Computed properties of Ba3Gd2Se6 (I4/mmm)

This crystal was modelled from Ba3Lu2O6 (I4/mmm; itself a constructed crystal) by replacing O by Se, then replacing Lu by Gd.

How was it computed?
We optimised the atoms and lattice with plane-wave PBEsol in VASP, keeping the symmetry. We then ran the hybrid HSE06 (VASP) on the result. For comparison we relaxed it with the machine-learned potential MACE-MPA-0.

Computing times, on virtual CPUs of a shared AMD EPYC server
Method | k-points | One run
PBEsol (VASP) | 7×7×7 | 20 min on 16 CPUs
HSE06 (VASP) | 4×4×4 | 2.5 h on 16 CPUs
DD-PBE0 (VASP) | 4×4×4 | 2 h on 16 CPUs
MACE-MPA-0 | n/a | under 1 s on 1 CPU
One run is the wall time to compute the 11-atom cell from scratch, at fixed geometry with those k-points, plus any analysis of its bands, orbitals and charges, which differs between methods. One run of DD-PBE0 (VASP) leaves out the run for its permittivity.

A machine-learned potential finds that this structure, once disturbed, distorts and gains at least 15 meV per atom. PBEsol: Without U the 4f levels lie too near the Fermi level. HSE06: An open 4f shell can settle in one of several states. The spins were started parallel, and another order may lie lower.

Where are the atoms?
The crystal is tetragonal, I4/mmm (No. 139), with a = 5.361 Å, c = 25.555 Å. Its sites are Se 4e (0, 0, 0.2953), 8g (0, 1/2, 0.0787); Ba 2a (0, 0, 0), 4e (0, 0, 0.1731); Gd 4e (0, 0, 0.3985). Gd has 5 Se at 2.64 to 2.74 Å.

What does the calculation predict?
Band gap (eV): PBEsol gives 1.34, HSE06 gives 2.11
Formation energy (eV/atom): PBEsol gives −1.893, MACE-MPA-0 gives −1.872
Spin moment per atom (μB): PBEsol gives 1.27, HSE06 gives 1.27
Volume per atom (Å³): PBEsol gives 33.39, MACE-MPA-0 gives 35.48
Harmonic-mean electron mass (m_e): PBEsol gives 0.913
Harmonic-mean hole mass (m_e): PBEsol gives 0.54

In PBEsol the valence edge is mainly Se p; the conduction edge is mainly Gd d and Ba d.

What is known of its stability?
At 0 K, MACE-MPA-0 finds it unstable, with imaginary vibration at the zone centre (down to 33i cm⁻¹).